Relaxed structures from a DFT study of Si on Ru's site at the top of the slip by 1/3[1-100] on (0001) in Ru (P63/mmc)

They can include metastable forms and reference structures, such as a clean host or a free molecule. Learned potentials proposed many of the starting structures, and made any amorphous part.

A guest at one site (Ru119Si), relaxed in r2SCAN with the slip held:
120
Lattice="8.1128 -4.6839 0 0 9.3679 0 0 0.8743 21.4274" pbc="T T T"
Ru 5.408 -1.563 0.993
Ru 1.353 0.779 0.997
Ru 4.056 0.779 0.997
Ru 6.764 0.78 0.997
Ru 0 3.123 1.005
Ru 2.704 3.124 0.991
Ru 5.408 3.123 1.005
Ru 1.351 5.466 0.997
Ru 4.057 5.466 0.997
Ru 6.758 5.464 0.997
Ru 0 7.805 0.993
Ru 2.704 7.809 1.005
Ru 4.052 -0.782 3.143
Ru 6.76 -0.786 3.147
Ru 0.001 1.561 3.131
Ru 5.407 1.561 3.131
Ru 1.35 3.905 3.132
Ru 4.059 3.905 3.132
Ru 6.762 3.898 3.147
Ru 0.003 6.248 3.143
Ru 5.405 6.248 3.143
Ru 2.704 6.25 3.148
Ru 1.357 8.586 3.143
Ru 2.704 1.563 3.151
Ru 6.766 0.774 5.248
Ru 2.704 3.121 5.237
Ru 6.755 5.458 5.248
Ru 5.4 -1.557 5.264
Ru 1.363 0.788 5.27
Ru 4.045 0.788 5.27
Ru 0.005 3.121 5.26
Ru 5.404 3.121 5.26
Ru 1.354 5.459 5.262
Ru 4.055 5.459 5.262
Ru 0.008 7.811 5.264
Ru 2.704 7.812 5.285
Ru 8.035 -3.122 7.343
Ru 5.487 1.562 7.343
Ru 4.049 -0.758 7.418
Ru 6.766 -0.79 7.359
Si 2.704 1.584 7.365
Ru 8.111 1.557 7.352
Ru 1.34 3.89 7.39
Ru 4.068 3.89 7.39
Ru 6.755 3.894 7.359
Ru 2.704 6.229 7.364
Ru 5.41 6.241 7.352
Ru 1.359 8.61 7.418
Ru 1.37 1.648 9.574
Ru 4.038 1.648 9.574
Ru 6.745 -3.023 9.67
Ru 2.704 -0.719 9.69
Ru 5.426 -0.69 9.681
Ru 8.107 -0.678 9.67
Ru 6.777 1.661 9.67
Ru 2.704 4.009 9.667
Ru 5.414 4.006 9.67
Ru 8.096 3.994 9.681
Ru 1.341 6.344 9.669
Ru 4.067 6.344 9.669
Ru 0.015 2.428 11.744
Ru 2.704 2.43 11.738
Ru 5.393 2.428 11.744
Ru 5.411 -2.248 11.776
Ru 1.356 0.099 11.768
Ru 4.053 0.099 11.768
Ru 6.76 0.096 11.776
Ru 8.11 2.436 11.776
Ru 1.352 4.78 11.772
Ru 4.056 4.78 11.772
Ru 6.761 4.78 11.776
Ru 2.704 7.119 11.77
Ru 6.765 -3.026 13.885
Ru 2.704 -0.686 13.892
Ru 5.406 -0.685 13.885
Ru 1.358 1.657 13.883
Ru 4.05 1.657 13.883
Ru 6.757 1.658 13.885
Ru 0.001 3.994 13.883
Ru 2.704 3.989 13.881
Ru 5.407 3.994 13.883
Ru 1.351 6.338 13.889
Ru 4.058 6.338 13.889
Ru 0.003 8.683 13.885
Ru 5.41 -2.248 16.034
Ru 1.352 0.094 16.033
Ru 4.057 0.094 16.033
Ru 6.761 0.093 16.029
Ru 0.001 2.436 16.029
Ru 2.704 2.437 16.033
Ru 5.408 2.436 16.029
Ru 8.111 2.436 16.034
Ru 1.351 4.778 16.031
Ru 4.058 4.778 16.031
Ru 6.76 4.777 16.029
Ru 2.704 7.119 16.033
Ru 6.762 -3.029 18.167
Ru 2.704 -0.685 18.168
Ru 5.407 -0.686 18.164
Ru 1.353 1.655 18.162
Ru 4.056 1.655 18.162
Ru 6.76 1.655 18.167
Ru 0 3.996 18.166
Ru 2.704 3.997 18.158
Ru 5.408 3.996 18.166
Ru 1.351 6.338 18.166
Ru 4.058 6.338 18.166
Ru 0.001 8.682 18.164
Ru 5.409 -2.248 20.29
Ru 1.353 0.093 20.292
Ru 4.055 0.093 20.292
Ru 6.762 0.093 20.29
Ru 0.003 2.437 20.287
Ru 2.704 2.437 20.304
Ru 5.406 2.437 20.287
Ru 8.112 2.436 20.29
Ru 1.352 4.776 20.288
Ru 4.057 4.776 20.288
Ru 6.759 4.777 20.29
Ru 2.704 7.121 20.286

A guest at one site (Ru119Si), relaxed in r2SCAN with the slip held:
120
Lattice="8.1128 -4.6839 0 0 9.3679 0 0 0.8743 21.4274" pbc="T T T"
Ru 5.408 -1.56 1
Ru 8.112 -1.556 0.992
Ru 1.352 0.779 1.018
Ru 4.06 0.779 0.99
Ru 6.759 0.779 0.995
Ru 2.706 3.128 0.992
Ru 5.41 3.124 1
Ru 8.109 3.12 0.991
Ru 1.352 5.464 0.998
Ru 4.058 5.463 0.995
Ru 6.758 5.463 0.99
Ru 2.708 7.804 0.991
Ru 4.059 -0.784 3.139
Ru 6.762 -0.78 3.142
Ru 0.009 1.554 3.121
Ru 2.695 1.554 3.121
Ru 5.407 1.561 3.142
Ru 1.352 3.908 3.139
Ru 4.056 3.904 3.142
Ru 6.758 3.9 3.139
Ru 0.001 6.245 3.139
Ru 2.703 6.245 3.139
Ru 5.41 6.244 3.142
Ru 1.352 8.604 3.131
Ru 5.412 -1.563 5.257
Si 1.352 0.807 5.276
Ru 4.044 0.761 5.259
Ru 6.763 0.781 5.257
Ru 0.014 3.126 5.264
Ru 2.69 3.126 5.264
Ru 5.406 3.121 5.257
Ru 8.104 3.127 5.26
Ru 6.773 5.445 5.259
Ru 1.352 5.466 5.257
Ru 4.054 5.465 5.257
Ru 2.713 7.811 5.26
Ru 1.352 8.639 7.348
Ru 8.093 -3.134 7.388
Ru 4.062 -0.796 7.366
Ru 6.762 -0.774 7.355
Ru 2.724 1.55 7.388
Ru 5.404 1.55 7.353
Ru 1.352 3.913 7.369
Ru 4.055 3.91 7.355
Ru 6.755 3.888 7.366
Ru 0.008 6.245 7.361
Ru 2.697 6.245 7.361
Ru 5.414 6.234 7.353
Ru 6.768 -3.024 9.649
Ru 4.049 1.66 9.649
Ru 2.709 -0.692 9.67
Ru 5.41 -0.683 9.665
Ru 1.352 1.638 9.654
Ru 6.759 1.656 9.668
Ru 0.001 3.998 9.669
Ru 2.704 3.998 9.669
Ru 5.407 4.001 9.665
Ru 8.108 3.992 9.67
Ru 1.352 6.342 9.666
Ru 4.058 6.34 9.668
Ru 5.408 -2.249 11.771
Ru 1.352 0.094 11.767
Ru 4.055 0.097 11.761
Ru 6.761 0.092 11.767
Ru 0.003 2.435 11.77
Ru 2.702 2.435 11.77
Ru 5.409 2.435 11.771
Ru 8.111 2.434 11.77
Ru 1.352 4.778 11.767
Ru 4.056 4.776 11.767
Ru 6.762 4.781 11.761
Ru 2.706 7.118 11.77
Ru 6.762 -3.029 13.884
Ru 2.705 -0.686 13.889
Ru 5.407 -0.685 13.886
Ru 1.352 1.651 13.889
Ru 4.055 1.655 13.884
Ru 6.76 1.654 13.887
Ru 0.001 3.998 13.888
Ru 2.704 3.998 13.888
Ru 5.41 3.999 13.886
Ru 1.352 6.339 13.889
Ru 4.058 6.338 13.887
Ru -0.001 8.682 13.889
Ru 5.409 -2.249 16.034
Ru 1.352 0.093 16.032
Ru 4.056 0.094 16.034
Ru 6.76 0.094 16.031
Ru 0 2.435 16.031
Ru 2.704 2.435 16.031
Ru 5.408 2.435 16.034
Ru 8.111 2.436 16.036
Ru 1.352 4.778 16.034
Ru 4.057 4.778 16.031
Ru 6.761 4.778 16.034
Ru 2.706 7.12 16.036
Ru 6.764 -3.031 18.163
Ru 2.704 -0.685 18.165
Ru 5.408 -0.686 18.167
Ru 1.352 1.655 18.173
Ru 4.053 1.653 18.163
Ru 6.76 1.655 18.169
Ru 0 3.997 18.162
Ru 2.704 3.997 18.162
Ru 5.41 3.998 18.167
Ru 1.352 6.337 18.166
Ru 4.057 6.339 18.169
Ru 0 8.683 18.165
Ru 5.409 -2.249 20.288
Ru 1.352 0.095 20.294
Ru 4.054 0.094 20.297
Ru 6.761 0.094 20.286
Ru 0.002 2.436 20.293
Ru 2.702 2.436 20.293
Ru 5.408 2.435 20.288
Ru 8.112 2.435 20.287
Ru 1.352 4.775 20.296
Ru 4.056 4.778 20.286
Ru 6.763 4.778 20.297
Ru 2.705 7.119 20.287

A guest at one site (Ru119Si), relaxed in r2SCAN with the slip held:
120
Lattice="8.1128 -4.6839 0 0 9.3679 0 0 0.8743 21.4274" pbc="T T T"
Ru 5.409 -1.561 0.995
Ru 8.109 -1.56 0.996
Ru 1.359 0.785 0.987
Ru 4.049 0.785 0.987
Ru 6.76 0.78 0.994
Ru 2.704 3.114 0.992
Ru 5.412 3.124 0.996
Ru 1.352 5.466 0.993
Ru 4.057 5.466 0.993
Ru 6.762 5.464 0.994
Ru -0.001 7.807 0.995
Ru 2.704 7.801 0.992
Ru 8.109 -3.107 3.139
Ru 4.046 -0.79 3.138
Ru 6.759 -0.779 3.141
Si 2.704 1.555 3.113
Ru 5.412 1.577 3.139
Ru 1.338 3.901 3.138
Ru 4.071 3.901 3.138
Ru 6.762 3.905 3.141
Ru 0.001 6.245 3.14
Ru 2.704 6.243 3.138
Ru 5.408 6.245 3.14
Ru 1.363 8.578 3.138
Ru 5.409 -1.562 5.258
Ru 8.111 -1.558 5.261
Ru 1.368 0.787 5.264
Ru 4.041 0.787 5.264
Ru 6.759 0.777 5.259
Ru 2.704 3.104 5.259
Ru 5.41 3.126 5.261
Ru 1.356 5.469 5.258
Ru 4.053 5.469 5.258
Ru 6.763 5.461 5.259
Ru -0.001 7.806 5.258
Ru 2.704 7.804 5.259
Ru 2.704 1.566 7.342
Ru 8.101 -3.126 7.366
Ru 4.068 -0.778 7.369
Ru 6.755 -0.787 7.355
Ru 5.42 1.558 7.366
Ru 8.111 1.556 7.358
Ru 1.363 3.91 7.368
Ru 4.046 3.91 7.368
Ru 6.766 3.897 7.355
Ru 5.41 6.24 7.358
Ru 2.704 6.252 7.357
Ru 1.341 8.59 7.369
Ru 6.754 -3.025 9.668
Ru 2.704 -0.695 9.664
Ru 5.411 -0.68 9.668
Ru 1.359 1.653 9.666
Ru 4.049 1.653 9.666
Ru 6.768 1.659 9.668
Ru 0.002 3.992 9.664
Ru 2.704 3.99 9.662
Ru 5.406 3.992 9.664
Ru 8.11 4.004 9.668
Ru 1.345 6.342 9.663
Ru 4.063 6.342 9.663
Ru 5.408 -2.247 11.771
Ru 1.354 0.093 11.77
Ru 4.055 0.093 11.77
Ru 6.763 0.094 11.771
Ru 0.002 2.435 11.768
Ru 2.704 2.436 11.769
Ru 5.406 2.435 11.768
Ru 1.352 4.778 11.768
Ru 4.057 4.778 11.768
Ru 6.758 4.778 11.771
Ru 0 7.121 11.771
Ru 2.704 7.119 11.77
Ru 6.762 -3.029 13.888
Ru 2.704 -0.687 13.889
Ru 5.408 -0.687 13.888
Ru 1.353 1.655 13.887
Ru 4.055 1.655 13.887
Ru 6.76 1.655 13.888
Ru 0.002 3.997 13.887
Ru 2.704 3.998 13.884
Ru 5.406 3.997 13.887
Ru 1.351 6.338 13.889
Ru 4.057 6.338 13.889
Ru 0 8.681 13.888
Ru 5.409 -2.248 16.035
Ru 1.352 0.094 16.032
Ru 4.056 0.094 16.032
Ru 6.762 0.092 16.035
Ru 0.002 2.437 16.032
Ru 2.704 2.435 16.044
Ru 5.407 2.437 16.032
Ru 1.352 4.777 16.03
Ru 4.056 4.777 16.03
Ru 6.759 4.776 16.035
Ru 0 7.12 16.035
Ru 2.704 7.121 16.034
Ru 6.761 -3.029 18.165
Ru 2.704 -0.685 18.171
Ru 5.408 -0.687 18.166
Ru 1.353 1.655 18.167
Ru 4.055 1.655 18.167
Ru 6.761 1.655 18.165
Ru 0.003 3.996 18.172
Ru 2.704 3.996 18.165
Ru 5.405 3.996 18.172
Ru 1.352 6.339 18.166
Ru 4.057 6.339 18.166
Ru 0 8.681 18.166
Ru 5.409 -2.248 20.286
Ru 8.111 -2.247 20.286
Ru 1.354 0.092 20.288
Ru 4.055 0.092 20.288
Ru 6.762 0.092 20.293
Ru 2.704 2.438 20.308
Ru 5.41 2.437 20.286
Ru 1.35 4.778 20.286
Ru 4.058 4.778 20.286
Ru 6.759 4.776 20.293
Ru 0 7.12 20.286
Ru 2.704 7.12 20.291

A guest at one site (Ru119Si), relaxed in r2SCAN with the slip held:
120
Lattice="8.1128 -4.6839 0 0 9.3679 0 0 0.8743 21.4274" pbc="T T T"
Ru 5.409 -1.563 0.994
Si 1.352 0.782 0.994
Ru 4.063 0.765 0.995
Ru 6.761 0.78 0.994
Ru 0.012 3.135 0.994
Ru 2.692 3.135 0.994
Ru 5.408 3.121 0.994
Ru 8.098 3.126 0.994
Ru 6.754 5.449 0.995
Ru 1.352 5.467 0.995
Ru 4.056 5.464 0.994
Ru 2.719 7.81 0.994
Ru 4.057 -0.78 3.141
Ru 6.759 -0.782 3.138
Ru 0.01 1.555 3.145
Ru 2.694 1.555 3.145
Ru 5.409 1.562 3.14
Ru 8.112 1.562 3.141
Ru 1.352 3.907 3.141
Ru 4.058 3.902 3.138
Ru 6.76 3.904 3.141
Ru 2.705 6.246 3.141
Ru 5.408 6.246 3.14
Ru 1.352 8.594 3.148
Ru 5.407 -1.56 5.253
Ru 1.352 0.78 5.251
Ru 4.053 0.78 5.262
Ru 6.761 0.778 5.26
Ru 0 3.126 5.257
Ru 2.704 3.126 5.257
Ru 5.41 3.124 5.253
Ru 8.11 3.121 5.263
Ru 1.352 5.467 5.25
Ru 4.057 5.462 5.26
Ru 6.764 5.463 5.262
Ru 2.708 7.805 5.263
Ru 1.352 3.901 7.345
Ru 8.111 -3.113 7.365
Ru 4.05 -0.777 7.357
Ru 6.76 -0.783 7.361
Ru 2.706 1.571 7.365
Ru 5.411 1.557 7.361
Ru 4.057 3.901 7.361
Ru 6.768 3.907 7.357
Ru -0.001 6.241 7.364
Ru 2.705 6.241 7.364
Ru 5.406 6.241 7.361
Ru 1.352 8.584 7.365
Ru 6.759 -3.03 9.665
Ru 2.705 -0.686 9.669
Ru 5.41 -0.687 9.663
Ru 1.352 1.644 9.667
Ru 4.058 1.654 9.665
Ru 6.761 1.658 9.669
Ru 0.001 3.997 9.662
Ru 2.703 3.997 9.662
Ru 5.407 3.997 9.663
Ru 1.352 6.343 9.666
Ru 4.056 6.342 9.669
Ru 0 8.682 9.669
Ru 5.41 -2.248 11.77
Ru 1.352 0.093 11.771
Ru 4.056 0.094 11.77
Ru 6.763 0.093 11.767
Ru 0.002 2.437 11.765
Ru 2.703 2.437 11.765
Ru 5.407 2.436 11.77
Ru 1.352 4.778 11.768
Ru 4.054 4.777 11.767
Ru 6.761 4.777 11.77
Ru -0.001 7.12 11.771
Ru 2.705 7.12 11.771
Ru 6.763 -3.031 13.886
Ru 2.705 -0.686 13.887
Ru 5.407 -0.686 13.888
Ru 1.352 1.656 13.901
Ru 4.054 1.653 13.886
Ru 6.76 1.655 13.889
Ru 0.002 3.996 13.884
Ru 2.702 3.996 13.884
Ru 5.41 3.998 13.888
Ru 8.112 3.998 13.887
Ru 1.352 6.337 13.888
Ru 4.057 6.339 13.889
Ru 5.408 -2.249 16.032
Ru 1.352 0.092 16.033
Ru 4.055 0.095 16.042
Ru 6.761 0.094 16.032
Ru 0.001 2.436 16.034
Ru 2.703 2.436 16.034
Ru 5.409 2.434 16.032
Ru 8.112 2.435 16.033
Ru 1.352 4.778 16.04
Ru 4.056 4.778 16.032
Ru 6.762 4.779 16.042
Ru 2.706 7.119 16.033
Ru 6.761 -3.032 18.161
Ru 2.708 -0.687 18.163
Ru 5.408 -0.686 18.17
Ru 1.352 1.655 18.182
Ru 4.057 1.652 18.161
Ru 6.761 1.655 18.166
Ru 0.001 4 18.161
Ru 2.703 4 18.161
Ru 5.409 3.998 18.17
Ru 8.11 3.997 18.163
Ru 1.352 6.339 18.17
Ru 4.057 6.339 18.166
Ru 5.41 -2.247 20.288
Ru 1.352 0.103 20.283
Ru 4.058 0.093 20.292
Ru 6.759 0.092 20.288
Ru 0.008 2.431 20.283
Ru 2.696 2.431 20.283
Ru 5.408 2.437 20.288
Ru 1.352 4.781 20.288
Ru 4.058 4.776 20.288
Ru 6.759 4.777 20.292
Ru 0.002 7.119 20.288
Ru 2.703 7.119 20.288

A guest at one site (Ru119Si), relaxed in r2SCAN with the slip held:
120
Lattice="8.1128 -4.6839 0 0 9.3679 0 0 0.8743 21.4274" pbc="T T T"
Ru 5.407 -1.559 0.989
Ru 1.352 0.78 0.975
Ru 4.058 0.779 1
Ru 6.76 0.78 0.994
Ru 0 3.126 0.997
Ru 2.705 3.126 0.997
Ru 5.41 3.125 0.989
Ru 8.11 3.12 0.999
Ru 1.352 5.463 0.989
Ru 4.057 5.464 0.994
Ru 6.759 5.463 1
Ru 2.707 7.804 0.999
Ru 4.052 -0.78 3.134
Ru 6.761 -0.779 3.14
Ru 0.002 1.561 3.137
Ru 2.702 1.561 3.137
Ru 5.409 1.56 3.142
Ru 8.111 1.561 3.14
Ru 1.352 3.901 3.132
Ru 4.057 3.905 3.14
Ru 6.765 3.904 3.134
Ru 2.706 6.245 3.14
Ru 5.408 6.244 3.142
Ru 1.352 8.588 3.139
Ru 5.407 -1.56 5.256
Ru 8.112 -1.561 5.258
Ru 1.352 0.783 5.251
Ru 4.052 0.778 5.262
Ru 6.76 0.782 5.256
Ru 2.706 3.123 5.258
Ru 5.41 3.124 5.256
Ru 1.352 5.462 5.257
Ru 4.057 5.466 5.256
Ru 6.765 5.462 5.262
Ru 0.002 7.806 5.262
Ru 2.702 7.806 5.262
Ru 8.106 -3.118 7.367
Ru 4.055 -0.786 7.361
Ru 6.761 -0.777 7.36
Ru 2.711 1.566 7.367
Ru 5.403 1.56 7.361
Ru 1.352 3.901 7.356
Ru 4.056 3.907 7.36
Ru 6.762 3.898 7.361
Ru 0.004 6.241 7.362
Ru 2.7 6.241 7.362
Ru 5.414 6.244 7.361
Ru 1.352 8.596 7.37
Ru 6.76 -3.031 9.665
Ru 2.705 -0.685 9.665
Ru 5.407 -0.683 9.667
Ru 1.352 1.646 9.675
Ru 4.057 1.653 9.665
Ru 6.761 1.656 9.669
Ru 0.003 3.995 9.66
Ru 2.702 3.995 9.66
Ru 5.41 4.001 9.667
Ru 1.352 6.342 9.668
Ru 4.056 6.34 9.669
Ru -0.001 8.683 9.665
Ru 5.409 -2.248 11.769
Ru 1.352 0.092 11.774
Ru 4.056 0.095 11.776
Ru 6.762 0.093 11.767
Ru 0.003 2.435 11.77
Ru 2.701 2.435 11.77
Ru 5.408 2.436 11.769
Ru 1.352 4.779 11.772
Ru 4.055 4.777 11.767
Ru 6.761 4.779 11.776
Ru -0.001 7.12 11.77
Ru 2.705 7.12 11.77
Ru 6.759 -3.03 13.884
Ru 2.709 -0.687 13.886
Ru 5.408 -0.685 13.892
Ru 1.352 1.653 13.909
Ru 4.058 1.654 13.884
Ru 6.76 1.653 13.885
Ru 0.002 4 13.882
Ru 2.703 4 13.882
Ru 5.409 3.999 13.892
Ru 8.108 3.997 13.886
Ru 1.352 6.337 13.893
Ru 4.057 6.337 13.885
Ru 5.41 -2.249 16.033
Ru 1.352 0.102 16.024
Ru 4.06 0.093 16.034
Ru 6.761 0.093 16.036
Ru 0.007 2.43 16.022
Ru 2.697 2.43 16.022
Ru 5.407 2.435 16.033
Ru 1.352 4.784 16.032
Ru 4.057 4.777 16.036
Ru 6.757 4.777 16.034
Ru 0 7.119 16.033
Ru 2.704 7.119 16.033
Ru 6.76 -3.044 18.165
Ru 2.717 -0.681 18.166
Ru 5.41 -0.689 18.167
Ru 4.057 1.64 18.165
Si 1.352 1.657 18.155
Ru 6.762 1.655 18.165
Ru 0.013 4.005 18.164
Ru 2.691 4.005 18.164
Ru 5.407 3.995 18.167
Ru 8.1 4.003 18.166
Ru 1.352 6.343 18.167
Ru 4.056 6.339 18.165
Ru 5.409 -2.248 20.289
Ru 1.352 0.106 20.298
Ru 4.059 0.093 20.289
Ru 6.76 0.094 20.287
Ru 0.011 2.429 20.298
Ru 2.693 2.429 20.298
Ru 5.409 2.436 20.289
Ru 1.352 4.782 20.288
Ru 4.057 4.778 20.287
Ru 6.758 4.777 20.289
Ru 0 7.118 20.289
Ru 2.704 7.118 20.289
